Relaxed structures: P-4m2 AlInAs2(001) [zincblende (100)] on I4/mmm Sr2TiO4(001)

4 cells of AlInAs2(001) on 5 of Sr2TiO4(001), with [010] along [2-10]; the film is strained by +4.8% and +4.8% in the plane and −5.4% along its normal. The learned potential PET-MAD placed the film on the substrate, for up to three pairs of terminations. DFT then relaxed up to 6 Å on each side of the interface, with the rest of the substrate held and the rest of the film rigid, and the same atoms of each slab alone.

The interface (16 Al, 32 As, 16 In, 60 O, 30 Sr and 15 Ti atoms), relaxed in r2SCAN+rVV10:
169
Lattice="3.8813 7.7626 0 -7.7626 3.8813 0 0 0 53.76" pbc="T T F"
O -3.888 3.88 7.324
O -0.007 3.88 7.324
O -3.888 7.762 7.324
O -0.007 7.762 7.324
O 3.874 7.762 7.324
Sr -1.936 1.946 7.491
Sr -5.817 5.828 7.491
Sr -1.936 5.828 7.491
Sr 1.946 5.828 7.491
Sr -1.936 9.709 7.491
Ti 0.002 0.004 9.264
O -3.884 1.941 9.276
O -0.003 1.942 9.276
O -5.825 3.882 9.278
Ti -3.879 3.885 9.264
O -1.944 3.882 9.278
Ti 0.002 3.885 9.264
O 1.937 3.883 9.278
O -3.884 5.823 9.276
O -0.003 5.823 9.276
Ti -3.879 7.767 9.264
O -1.944 7.764 9.278
Ti 0.002 7.767 9.264
O 1.937 7.764 9.278
O -3.884 9.704 9.276
Sr -1.939 1.944 11.123
Sr -5.82 5.825 11.123
Sr -1.939 5.825 11.123
Sr 1.942 5.825 11.123
Sr -1.939 9.706 11.123
O -3.886 3.882 11.277
O -0.005 3.882 11.277
O -3.886 7.764 11.277
O -0.005 7.763 11.277
O 3.876 7.763 11.277
O -1.941 1.941 13.59
O -5.822 5.822 13.59
O -1.941 5.822 13.59
O 1.941 5.822 13.59
O -1.941 9.703 13.59
Sr 0 0 13.749
Sr -3.881 3.881 13.749
Sr 0 3.881 13.749
Sr -3.881 7.763 13.749
Sr 0 7.763 13.749
O -3.881 1.941 15.58
Ti -1.941 1.941 15.58
O 0 1.941 15.58
O -5.822 3.881 15.58
O -1.941 3.881 15.58
O 1.941 3.881 15.58
Ti -5.822 5.822 15.58
O -3.881 5.822 15.58
Ti -1.941 5.822 15.58
O 0 5.822 15.58
Ti 1.941 5.822 15.58
O -1.941 7.763 15.58
O 1.941 7.763 15.58
O -3.881 9.703 15.58
Ti -1.941 9.703 15.58
Sr 0 0 17.411
Sr -3.881 3.881 17.411
Sr 0 3.881 17.411
Sr -3.881 7.763 17.411
Sr 0 7.763 17.411
O -1.941 1.941 17.57
O -5.822 5.822 17.57
O -1.941 5.822 17.57
O 1.941 5.822 17.57
O -1.941 9.703 17.57
O -3.881 3.88 19.843
O 0.088 7.742 19.83
O -3.966 7.783 19.831
O -0.003 0.068 19.934
O 0.009 3.811 19.932
Sr -2.003 1.947 20.047
Sr -5.76 5.813 20.048
Sr -1.982 5.822 20.033
Sr -1.9 9.703 20.033
Sr 1.943 5.822 20.05
O -1.939 7.762 21.723
Ti 0.004 0.008 21.828
O -3.882 1.947 21.81
Ti -0.004 3.871 21.823
O -3.878 5.814 21.808
O -5.846 3.882 21.925
Ti -3.882 3.88 21.94
O -1.913 3.878 21.919
O 1.918 3.885 21.938
O -0.002 5.794 21.878
Ti -3.888 7.769 21.867
Ti 0.006 7.755 21.865
O 1.966 7.757 21.934
O -3.876 9.729 21.881
O 0.003 1.94 22.06
Sr -1.971 5.908 23.669
O -3.764 7.689 23.707
O -0.109 7.831 23.706
Sr -1.909 9.609 23.672
Sr -1.995 1.913 23.8
O -3.876 3.883 23.782
Sr 1.936 5.823 23.798
Sr -5.766 5.852 23.803
O 0.036 3.99 24.098
O -3.921 11.535 24.094
In -0.408 4.378 26.164
In -3.484 11.145 26.162
As 0.157 6.859 26.744
As -4.06 8.667 26.743
As -2.039 2.558 26.94
As -5.74 5.204 26.941
Al -1.951 7.763 28.062
Al -3.89 3.881 28.163
Al 1.931 5.823 28.211
Al -0.01 1.94 28.32
As -2.907 5.84 29.42
As -0.993 9.686 29.419
As 0.965 3.902 29.52
As 2.898 7.742 29.521
In -0.98 4.852 30.995
In -4.861 6.793 30.995
In 0.961 8.733 30.995
In -2.92 10.674 30.995
As -1.951 2.912 32.512
As -5.832 4.852 32.512
As -0.01 6.793 32.512
As -3.891 8.734 32.512
Al -0.01 1.939 33.785
Al -3.891 3.88 33.785
Al 1.931 5.82 33.785
Al -1.951 7.761 33.785
As 0.96 3.88 35.058
As -2.921 5.821 35.058
As 2.901 7.762 35.058
As -0.98 9.702 35.058
In -0.98 4.852 36.576
In -4.861 6.793 36.576
In 0.961 8.733 36.576
In -2.92 10.674 36.576
As -1.951 2.912 38.094
As -5.832 4.852 38.094
As -0.01 6.793 38.094
As -3.891 8.734 38.094
Al -0.01 1.939 39.367
Al -3.891 3.88 39.367
Al 1.931 5.82 39.367
Al -1.951 7.761 39.367
As 0.96 3.88 40.64
As -2.921 5.821 40.64
As 2.901 7.762 40.64
As -0.98 9.702 40.64
In -0.98 4.852 42.158
In -4.861 6.793 42.158
In 0.961 8.733 42.158
In -2.92 10.674 42.158
As -1.952 2.9 43.681
As -5.822 4.862 43.681
As -0.001 6.803 43.681
As -3.893 8.722 43.681
Al -0.005 1.943 44.978
Al -3.887 3.881 44.976
Al 1.935 5.822 44.976
Al -1.945 7.765 44.978
As 0.691 4.021 46.331
As -2.633 5.683 46.332
As 3.188 7.624 46.332
As -1.25 9.843 46.331
In -4.857 6.783 46.469
In 0.965 8.724 46.469

The strained slab of P-4m2 AlInAs2(001) [zincblende (100)] alone (16 Al, 32 As and 16 In atoms), relaxed in r2SCAN+rVV10:
64
Lattice="3.8813 7.7626 0 -7.7626 3.8813 0 0 0 33.6" pbc="T T F"
In -0.984 4.854 6.823
In -2.924 10.677 6.821
As -2.096 2.631 7.029
As -5.694 5.138 7.025
As 0.128 7.078 7.028
As -4.036 8.453 7.025
Al -0.012 1.944 8.393
Al -3.896 3.885 8.393
Al 1.928 5.824 8.393
Al -1.955 7.766 8.393
As 0.953 3.887 9.698
As -2.916 5.821 9.698
As 2.906 7.761 9.697
As -0.987 9.708 9.697
In -0.981 4.854 11.219
In -4.862 6.795 11.219
In 0.96 8.736 11.219
In -2.921 10.676 11.219
As -1.952 2.914 12.736
As -5.833 4.855 12.736
As -0.011 6.795 12.736
As -3.892 8.736 12.736
Al -0.011 1.941 14.009
Al -3.892 3.882 14.009
Al 1.93 5.822 14.009
Al -1.952 7.763 14.009
As 0.959 3.883 15.282
As -2.922 5.823 15.282
As 2.9 7.764 15.282
As -0.981 9.705 15.282
In -0.981 4.854 16.8
In -4.862 6.795 16.8
In 0.96 8.736 16.8
In -2.921 10.676 16.8
As -1.952 2.914 18.318
As -5.833 4.855 18.318
As -0.011 6.795 18.318
As -3.892 8.736 18.318
Al -0.011 1.941 19.591
Al -3.892 3.882 19.591
Al 1.93 5.822 19.591
Al -1.952 7.763 19.591
As 0.959 3.883 20.864
As -2.922 5.823 20.864
As 2.9 7.764 20.864
As -0.981 9.705 20.864
In -0.981 4.854 22.382
In -4.862 6.795 22.382
In 0.96 8.736 22.382
In -2.921 10.676 22.382
As -1.953 2.902 23.905
As -5.824 4.865 23.905
As -0.002 6.805 23.905
As -3.894 8.724 23.905
Al -0.006 1.945 25.202
Al -3.888 3.884 25.2
Al 1.934 5.824 25.2
Al -1.946 7.767 25.202
As 0.69 4.024 26.555
As -2.634 5.685 26.556
As 3.188 7.626 26.556
As -1.251 9.846 26.555
In -4.858 6.786 26.693
In 0.964 8.726 26.693
